Relaxed structures: Pna21 ZnCl2(110) on P-3m1 SrMg2As2(0001)

2 cells of ZnCl2(110) on 7 of SrMg2As2(0001), with [1-11] along [5-4-10]; the film is strained by +2.3% and −3.8% in the plane and +0.6% along its normal. The learned potential PET-MAD placed the film on the substrate, for up to three pairs of terminations. DFT then relaxed up to 6 Å on each side of the interface, with the rest of the substrate held and the rest of the film rigid, and the same atoms of each slab alone.

The interface (42 As, 64 Cl, 42 Mg, 21 Sr and 32 Zn atoms), relaxed in r2SCAN+rVV10:
201
Lattice="-2.201 11.4367 0 -8.804 -7.6245 0 0 0 56" pbc="T T F"
Mg -8.808 -2.538 7.59
Mg -4.406 -2.538 7.59
Mg -6.607 1.274 7.59
Mg -2.205 1.274 7.59
Mg -8.808 5.087 7.59
Mg -4.406 5.087 7.59
Mg -2.205 8.899 7.59
As -8.807 -5.081 8.176
As -6.606 -1.269 8.176
As -2.204 -1.269 8.176
As -8.807 2.544 8.176
As -4.405 2.544 8.176
As -6.606 6.356 8.176
As -2.204 6.356 8.176
Sr -8.803 -7.62 10.187
Sr -6.602 -3.808 10.187
Sr -8.803 0.004 10.187
Sr -4.401 0.004 10.187
Sr -6.602 3.816 10.187
Sr -2.2 3.816 10.187
Sr -4.401 7.629 10.187
As -8.804 -2.542 12.106
As -4.402 -2.541 12.106
As -6.603 1.271 12.106
As -2.201 1.271 12.106
As -8.804 5.083 12.106
As -4.402 5.083 12.106
As -2.201 8.895 12.106
Mg -8.804 -5.083 12.913
Mg -6.603 -1.271 12.913
Mg -2.201 -1.271 12.913
Mg -8.804 2.542 12.913
Mg -4.402 2.541 12.913
Mg -6.603 6.354 12.913
Mg -2.201 6.354 12.913
Mg -8.804 -2.542 14.811
Mg -4.402 -2.541 14.811
Mg -6.603 1.271 14.811
Mg -2.201 1.271 14.811
Mg -8.804 5.083 14.811
Mg -4.402 5.083 14.811
Mg -2.201 8.895 14.811
As -8.804 -5.083 15.618
As -6.603 -1.271 15.618
As -2.201 -1.271 15.618
As -8.804 2.542 15.618
As -4.402 2.541 15.618
As -6.603 6.354 15.618
As -2.201 6.354 15.618
Sr -6.603 -3.812 17.556
Sr -8.804 0 17.556
Sr -4.402 0 17.556
Sr 0 0 17.556
Sr -6.603 3.812 17.556
Sr -2.201 3.812 17.556
Sr -4.402 7.625 17.556
As -8.804 -2.542 19.495
As -4.402 -2.541 19.495
As -6.603 1.271 19.495
As -2.201 1.271 19.495
As -8.804 5.083 19.495
As -4.402 5.083 19.495
As -2.201 8.895 19.495
Mg -8.804 -5.083 20.301
Mg -6.603 -1.271 20.301
Mg -2.201 -1.271 20.301
Mg -8.804 2.542 20.301
Mg -4.402 2.541 20.301
Mg -6.603 6.354 20.301
Mg -2.201 6.354 20.301
Mg -8.804 -2.542 22.2
Mg -4.402 -2.541 22.2
Mg -6.603 1.271 22.2
Mg -2.201 1.271 22.2
Mg -8.804 5.083 22.2
Mg -4.402 5.083 22.2
Mg -2.201 8.895 22.2
As -8.784 -5.081 22.997
As -6.609 -1.28 22.974
As -2.194 -1.276 22.977
As -8.798 2.558 23.017
As -4.413 2.556 23.003
As -2.216 6.361 22.996
As -6.603 6.333 23.068
Sr -4.42 -0.06 24.885
Sr -8.802 -0.005 24.925
Sr -0.02 0.009 24.933
Sr -2.16 3.839 24.883
Sr -4.386 7.698 24.947
Sr -6.619 -3.757 24.994
Sr -6.599 3.729 24.967
As -2.216 1.309 26.563
As -8.839 -2.491 26.803
As -4.347 -2.544 26.846
As -6.608 1.161 26.826
As -2.201 8.962 26.827
As -4.403 4.967 27.23
As -8.947 5.186 27.28
Mg -4.393 2.264 27.491
Mg -2.192 -1.179 27.613
Mg -6.591 -1.382 27.733
Mg -8.781 2.398 27.66
Mg -2.057 6.512 27.665
Mg -9.17 -4.894 27.769
Mg -6.592 6.502 27.819
Zn -4.008 4.711 29.538
Zn -8.89 5.214 29.636
Cl -2.279 0.093 29.677
Cl -6.642 -2.572 29.948
Cl -7.884 2.845 29.907
Cl -3.039 6.877 30.019
Cl -1.325 3.527 30.1
Cl -6.688 6.079 30.458
Cl -5.279 0.543 31.269
Zn -5.418 -1.733 31.602
Zn -7.34 1.401 31.608
Cl -4.288 3.899 31.643
Cl -1.972 9.959 31.59
Cl -7.526 -5.858 31.735
Zn -1.925 -0.751 31.694
Cl -8.62 -0.453 31.751
Zn -1.992 7.736 31.838
Cl -3.294 -2.52 31.913
Zn -0.816 2.662 32.143
Zn -6.274 4.769 32.362
Cl -2.101 1.018 33.074
Cl -7.454 3.01 33.193
Cl -6.322 -2.263 33.64
Cl -2.985 7.082 33.732
Cl -0.84 4.094 33.959
Cl -6.385 6.201 34.105
Cl -5.133 1.009 34.889
Cl -10.635 2.915 34.889
Cl -3.004 -1.941 35.342
Zn -5.156 -1.229 35.273
Cl -8.507 -0.034 35.342
Zn -1.855 8.301 35.273
Cl -7.217 -5.2 36.057
Zn -9.329 -4.372 36.111
Cl -3.916 4.33 36.057
Zn -6.027 5.159 36.111
Zn -4.001 2.105 36.516
Zn -9.504 4.011 36.516
Cl -1.83 1.449 36.571
Cl -7.333 3.355 36.571
Cl -6.043 -1.81 37.282
Cl -2.741 7.721 37.282
Zn -8.174 -1.037 37.353
Zn -4.872 8.493 37.353
Cl -9.543 -2.808 37.737
Cl -6.241 6.723 37.737
Cl -4.916 1.647 38.541
Cl -10.418 3.553 38.541
Cl -2.881 -1.377 38.978
Cl -8.383 0.529 38.978
Cl -7.058 -4.549 39.782
Cl -3.757 4.982 39.782
Cl -1.628 2.032 40.235
Zn -3.78 2.744 40.166
Cl -7.131 3.939 40.235
Zn -9.283 4.65 40.166
Cl -5.841 -1.228 40.95
Zn -7.952 -0.399 41.004
Cl -2.539 8.303 40.95
Zn -4.651 9.132 41.004
Zn -5.926 -3.453 41.409
Zn -2.625 6.078 41.409
Cl -9.258 -2.203 41.464
Cl -5.957 7.328 41.464
Zn -1.295 1.03 42.246
Cl -4.667 2.163 42.175
Zn -6.798 2.936 42.246
Cl -10.169 4.07 42.175
Cl -2.664 -0.741 42.63
Cl -8.166 1.165 42.63
Cl -6.83 -4.009 43.419
Cl -3.529 5.522 43.419
Cl -1.534 2.477 43.989
Cl -7.037 4.383 43.989
Cl -5.682 -0.649 44.628
Cl -2.381 8.881 44.628
Zn -5.744 -2.822 45.021
Zn -2.442 6.709 45.021
Cl -9.065 -1.645 45.151
Cl -5.763 7.885 45.151
Zn -1.274 1.305 45.939
Zn -6.777 3.211 45.939
Cl -4.63 2.492 45.974
Cl -10.133 4.398 45.974
Cl -2.591 -0.389 46.443
Cl -8.093 1.517 46.443
Zn -8.775 -3.263 46.602
Zn -4.811 0.27 46.616
Zn -10.314 2.176 46.616
Zn -5.474 6.268 46.602
Cl -6.627 -3.585 46.996
Cl -3.325 5.945 46.996
Cl -1.382 3.001 47.557
Cl -6.885 4.907 47.557
Cl -5.716 -0.408 48.427
Cl -2.414 9.123 48.427

The strained slab of Pna21 ZnCl2(110) alone (64 Cl and 32 Zn atoms), relaxed in r2SCAN+rVV10:
96
Lattice="-2.201 11.4367 0 -8.804 -7.6245 0 0 0 33.6" pbc="T T F"
Cl -2.199 0.771 7.123
Cl -7.835 2.684 7.139
Cl -6.46 -2.667 8.015
Cl -3.156 6.873 8.021
Cl -0.996 3.851 8.572
Cl -6.501 5.739 8.565
Zn -7.49 1.604 8.946
Zn -6.18 -4.608 8.961
Zn -1.959 -0.303 8.95
Zn -2.873 4.937 8.979
Cl -5.328 0.747 9.097
Cl -2.012 10.273 9.175
Cl -3.198 -2.153 9.59
Zn -5.331 -1.391 9.629
Cl -8.698 -0.263 9.61
Zn -2.026 8.123 9.646
Cl -7.408 -5.694 10.416
Cl -4.11 3.836 10.413
Zn -0.77 2.7 10.546
Zn -6.276 4.603 10.547
Cl -2.09 0.968 10.931
Cl -7.578 2.86 10.939
Cl -6.256 -2.152 11.579
Cl -2.961 7.362 11.592
Cl -0.906 4.304 12.149
Cl -6.412 6.207 12.148
Cl -5.15 1.07 12.939
Cl -10.652 2.976 12.939
Zn -5.174 -1.168 13.323
Zn -1.872 8.363 13.323
Cl -3.022 -1.879 13.392
Cl -8.524 0.027 13.392
Cl -7.234 -5.139 14.107
Cl -3.933 4.391 14.107
Zn -9.346 -4.31 14.161
Zn -6.044 5.22 14.161
Cl -1.848 1.51 14.621
Zn -4.018 2.166 14.566
Cl -7.35 3.416 14.621
Zn -9.521 4.072 14.566
Cl -6.06 -1.748 15.332
Cl -2.759 7.783 15.332
Zn -8.191 -0.976 15.403
Zn -4.89 8.555 15.403
Cl -9.56 -2.746 15.787
Cl -6.259 6.784 15.787
Cl -4.933 1.709 16.591
Cl -10.436 3.615 16.591
Cl -2.898 -1.316 17.028
Cl -8.401 0.59 17.028
Cl -7.075 -4.487 17.832
Cl -3.774 5.043 17.832
Zn -3.797 2.805 18.216
Zn -9.3 4.711 18.216
Cl -1.645 2.094 18.285
Cl -7.148 4 18.285
Cl -5.858 -1.166 19
Cl -2.557 8.365 19
Zn -7.97 -0.337 19.054
Zn -4.668 9.193 19.054
Zn -5.944 -3.391 19.459
Cl -9.275 -2.141 19.514
Zn -2.642 6.139 19.459
Cl -5.974 7.389 19.514
Cl -4.684 2.225 20.225
Cl -10.186 4.131 20.225
Zn -1.312 1.091 20.297
Zn -6.815 2.997 20.297
Cl -2.681 -0.679 20.68
Cl -8.184 1.227 20.68
Cl -6.847 -3.947 21.469
Cl -3.546 5.583 21.469
Cl -1.552 2.538 22.039
Cl -7.054 4.444 22.039
Cl -5.7 -0.588 22.678
Cl -2.398 8.943 22.678
Zn -5.761 -2.76 23.071
Zn -2.46 6.77 23.071
Cl -9.082 -1.584 23.202
Cl -5.78 7.947 23.202
Zn -1.292 1.366 23.989
Cl -4.647 2.554 24.024
Zn -6.794 3.272 23.989
Cl -10.15 4.46 24.024
Cl -2.608 -0.328 24.493
Cl -8.11 1.578 24.493
Zn -8.793 -3.201 24.652
Zn -4.828 0.331 24.666
Zn -10.331 2.237 24.666
Zn -5.491 6.33 24.652
Cl -6.644 -3.524 25.046
Cl -3.342 6.007 25.046
Cl -1.399 3.063 25.607
Cl -6.902 4.969 25.607
Cl -5.733 -0.346 26.477
Cl -2.432 9.184 26.477

The interface (42 As, 64 Cl, 42 Mg, 21 Sr and 32 Zn atoms), relaxed in r2SCAN+rVV10:
201
Lattice="-2.201 11.4367 0 -8.804 -7.6245 0 0 0 56" pbc="T T F"
Mg -8.808 -2.538 7.527
Mg -4.406 -2.538 7.527
Mg -6.607 1.274 7.527
Mg -2.205 1.274 7.527
Mg -8.808 5.087 7.527
Mg -4.406 5.087 7.527
Mg -2.205 8.899 7.527
As -8.807 -5.081 8.113
As -6.606 -1.269 8.113
As -2.204 -1.269 8.113
As -8.807 2.544 8.113
As -4.405 2.544 8.113
As -6.606 6.356 8.113
As -2.204 6.356 8.113
Sr -8.803 -7.62 10.124
Sr -6.602 -3.808 10.124
Sr -8.803 0.004 10.124
Sr -4.401 0.004 10.124
Sr -6.602 3.816 10.124
Sr -2.2 3.816 10.124
Sr -4.401 7.629 10.124
As -8.804 -2.542 12.043
As -4.402 -2.541 12.043
As -6.603 1.271 12.043
As -2.201 1.271 12.043
As -8.804 5.083 12.043
As -4.402 5.083 12.043
As -2.201 8.895 12.043
Mg -8.804 -5.083 12.849
Mg -6.603 -1.271 12.849
Mg -2.201 -1.271 12.849
Mg -8.804 2.542 12.849
Mg -4.402 2.541 12.849
Mg -6.603 6.354 12.849
Mg -2.201 6.354 12.849
Mg -8.804 -2.542 14.748
Mg -4.402 -2.541 14.748
Mg -6.603 1.271 14.748
Mg -2.201 1.271 14.748
Mg -8.804 5.083 14.748
Mg -4.402 5.083 14.748
Mg -2.201 8.895 14.748
As -8.804 -5.083 15.554
As -6.603 -1.271 15.554
As -2.201 -1.271 15.554
As -8.804 2.542 15.554
As -4.402 2.541 15.554
As -6.603 6.354 15.554
As -2.201 6.354 15.554
Sr -6.603 -3.812 17.493
Sr -8.804 0 17.493
Sr -4.402 0 17.493
Sr 0 0 17.493
Sr -6.603 3.812 17.493
Sr -2.201 3.812 17.493
Sr -4.402 7.625 17.493
As -8.804 -2.542 19.431
As -4.402 -2.541 19.431
As -6.603 1.271 19.431
As -2.201 1.271 19.431
As -8.804 5.083 19.431
As -4.402 5.083 19.431
As -2.201 8.895 19.431
Mg -8.804 -5.083 20.238
Mg -6.603 -1.271 20.238
Mg -2.201 -1.271 20.238
Mg -8.804 2.542 20.238
Mg -4.402 2.541 20.238
Mg -6.603 6.354 20.238
Mg -2.201 6.354 20.238
Mg -8.804 -2.542 22.137
Mg -4.402 -2.541 22.137
Mg -6.603 1.271 22.137
Mg -2.201 1.271 22.137
Mg -8.804 5.083 22.137
Mg -4.402 5.083 22.137
Mg -2.201 8.895 22.137
As -6.606 -1.274 22.906
As -8.835 2.547 22.95
As -4.377 2.545 22.931
As -6.601 6.357 22.905
As -8.825 -5.1 22.964
As -2.167 -1.265 22.977
As -2.201 6.358 22.951
Sr -6.628 -3.824 24.841
Sr -4.406 -0.019 24.798
Sr -6.607 3.846 24.819
Sr -8.78 -0.02 24.854
Sr -2.203 3.848 24.914
Sr -4.42 7.582 24.867
Sr -8.765 -7.59 24.991
As -6.586 1.297 26.46
As -4.412 -2.585 26.563
As -8.76 -2.491 26.765
As -4.445 5.068 26.797
As -8.81 5.113 26.867
As -2.172 1.255 27.295
As -2.18 8.902 27.287
Mg -6.509 -1.163 27.405
Mg -6.619 6.397 27.468
Mg -8.585 2.604 27.6
Mg -2.207 6.147 27.613
Mg -8.646 -4.906 27.721
Mg -4.615 2.583 27.658
Mg -2.483 -1.408 27.789
Cl -4.92 -0.261 29.261
Zn -2.338 8.613 29.621
Zn -2.122 1.454 29.661
Cl -7.427 2.255 29.695
Cl -5.841 -3.701 29.983
Cl -2.544 6.124 30.077
Cl -9.281 -4.358 30.246
Cl -4.749 8.888 30.204
Cl -4.082 2.79 30.341
Cl -8.143 -1.036 30.587
Zn -5.952 -1.545 30.747
Cl -9.545 4.449 31.298
Zn -3.905 4.814 31.337
Zn -7.319 -4.762 31.367
Zn -7.435 3.638 31.437
Cl -6.075 5.447 31.55
Cl -1.852 0.53 31.796
Cl -10.523 1.344 31.812
Zn -2.892 -1.431 32.201
Zn -8.507 0.416 32.311
Cl -5.07 -0.931 32.687
Cl -7.134 2.063 33.051
Cl -6.51 -4.125 33.398
Cl -2.944 5.105 33.376
Cl -4.738 8.542 33.918
Cl -8.452 -1.168 33.969
Cl -4.115 2.022 34.765
Cl -9.618 3.928 34.765
Zn -7.393 -5.271 35.148
Zn -4.092 4.26 35.148
Cl -0.741 3.065 35.218
Cl -6.244 4.971 35.218
Cl -5.333 -1.299 35.933
Cl -2.031 8.231 35.933
Zn -3.221 -2.128 35.987
Zn -8.724 -0.222 35.987
Cl -1.915 -0.324 36.446
Zn -5.247 0.926 36.392
Cl -7.418 1.582 36.446
Zn -10.75 2.832 36.392
Cl -6.507 -4.69 37.158
Zn -1.074 4.068 37.229
Cl -3.205 4.84 37.158
Zn -6.577 5.974 37.229
Cl -8.509 -1.786 37.613
Cl -5.208 7.744 37.613
Cl -4.332 1.384 38.417
Cl -9.835 3.29 38.417
Cl -0.865 2.502 38.854
Cl -6.367 4.408 38.854
Cl -5.492 -1.951 39.658
Cl -2.19 7.579 39.658
Zn -5.468 0.287 40.041
Zn -2.167 9.817 40.041
Cl -2.118 -0.908 40.111
Cl -7.62 0.998 40.111
Cl -6.709 -5.272 40.826
Cl -3.407 4.258 40.826
Zn -1.296 3.429 40.88
Zn -6.798 5.335 40.88
Zn -6.623 -3.047 41.285
Cl -8.794 -2.391 41.339
Zn -3.322 6.483 41.285
Cl -5.493 7.139 41.339
Zn -2.451 0.095 42.122
Cl -4.582 0.867 42.051
Zn -7.953 2.001 42.122
Cl -10.084 2.773 42.051
Cl -1.082 1.865 42.506
Cl -6.584 3.771 42.506
Cl -5.668 -2.55 43.268
Cl -2.366 6.981 43.268
Cl -2.223 -1.396 43.811
Cl -7.726 0.51 43.811
Cl -6.75 -5.809 44.563
Cl -3.448 3.722 44.563
Cl -8.946 -2.824 44.912
Cl -5.645 6.706 44.912
Zn -6.819 -3.504 44.99
Zn -3.518 6.027 44.99
Zn -8.261 -6.981 45.592
Zn -4.96 2.549 45.592
Zn -2.725 -0.615 45.897
Cl -4.812 0.349 45.882
Zn -8.228 1.291 45.897
Cl -10.315 2.255 45.882
Cl -1.437 1.26 46.323
Cl -6.939 3.166 46.323
Cl -5.872 -3.032 46.946
Cl -2.571 6.499 46.946
Zn -9.328 -2.183 47.138
Zn -6.027 7.347 47.138
Cl -2.526 -2.15 47.485
Cl -8.029 -0.244 47.485
Cl -9.123 -3.826 48.483
Cl -5.822 5.705 48.483

The strained slab of Pna21 ZnCl2(110) alone (64 Cl and 32 Zn atoms), relaxed in r2SCAN+rVV10:
96
Lattice="-2.201 11.4367 0 -8.804 -7.6245 0 0 0 33.6" pbc="T T F"
Cl -10.26 1.933 6.933
Cl -4.571 -0.055 6.994
Cl -6.041 -3.488 7.972
Cl -2.713 6.033 7.973
Zn -5.823 -1.163 8.32
Zn -2.562 8.364 8.309
Cl -8.074 -0.667 8.486
Cl -4.83 8.738 8.541
Cl -3.999 2.698 9.127
Cl -9.473 4.59 9.14
Zn -7.146 -4.573 9.558
Cl -9.381 -4.046 9.564
Zn -3.834 4.967 9.561
Cl -6.067 5.508 9.601
Zn -2.062 1.943 9.841
Zn -7.541 3.876 9.912
Zn -3.064 -1.679 10.469
Zn -8.55 0.239 10.461
Cl -1.838 8.645 10.524
Cl -5.152 -0.893 10.553
Cl -1.584 0.092 10.873
Cl -7.077 2.008 10.918
Cl -6.263 -4.264 11.644
Cl -2.951 5.264 11.648
Cl -8.251 -1.226 12.184
Cl -4.942 8.299 12.195
Cl -4.081 1.999 12.949
Cl -9.583 3.905 12.949
Zn -7.359 -5.294 13.333
Zn -4.057 4.237 13.333
Cl -0.707 3.042 13.402
Cl -6.209 4.948 13.402
Cl -5.298 -1.323 14.117
Cl -1.996 8.208 14.117
Zn -3.186 -2.151 14.171
Zn -8.689 -0.245 14.171
Cl -1.881 -0.347 14.631
Zn -5.212 0.903 14.576
Cl -7.383 1.559 14.631
Zn -10.715 2.809 14.576
Cl -6.472 -4.713 15.342
Cl -3.171 4.817 15.342
Zn -1.04 4.045 15.414
Zn -6.542 5.951 15.414
Cl -8.475 -1.809 15.797
Cl -5.173 7.721 15.797
Cl -4.297 1.36 16.601
Cl -9.8 3.267 16.601
Cl -0.83 2.478 17.038
Cl -6.333 4.385 17.038
Cl -5.457 -1.974 17.842
Cl -2.155 7.556 17.842
Zn -5.433 0.264 18.226
Zn -2.132 9.794 18.226
Cl -2.083 -0.931 18.295
Cl -7.585 0.975 18.295
Cl -6.674 -5.295 19.01
Cl -3.373 4.235 19.01
Zn -1.261 3.406 19.064
Zn -6.764 5.312 19.064
Zn -6.589 -3.07 19.47
Cl -8.759 -2.414 19.524
Zn -3.287 6.46 19.47
Cl -5.458 7.116 19.524
Cl -4.547 0.844 20.235
Cl -10.049 2.75 20.235
Zn -2.416 0.072 20.307
Zn -7.918 1.978 20.307
Cl -1.047 1.842 20.69
Cl -6.55 3.748 20.69
Cl -5.633 -2.573 21.453
Cl -2.331 6.958 21.453
Cl -2.188 -1.419 21.995
Cl -7.691 0.487 21.995
Cl -3.413 3.699 22.748
Cl -8.916 5.605 22.748
Cl -8.911 -2.847 23.096
Cl -5.61 6.683 23.096
Zn -6.785 -3.527 23.174
Zn -3.483 6.003 23.174
Zn -8.227 -7.004 23.776
Zn -4.925 2.526 23.776
Zn -2.691 -0.638 24.081
Cl -4.778 0.326 24.067
Zn -8.193 1.268 24.081
Cl -10.28 2.232 24.067
Cl -1.402 1.237 24.508
Cl -6.904 3.143 24.508
Cl -5.838 -3.055 25.13
Cl -2.536 6.476 25.13
Zn -9.294 -2.206 25.322
Zn -5.992 7.324 25.322
Cl -7.994 -0.267 25.67
Cl -4.692 9.264 25.67
Cl -9.088 -3.849 26.667
Cl -5.787 5.682 26.667
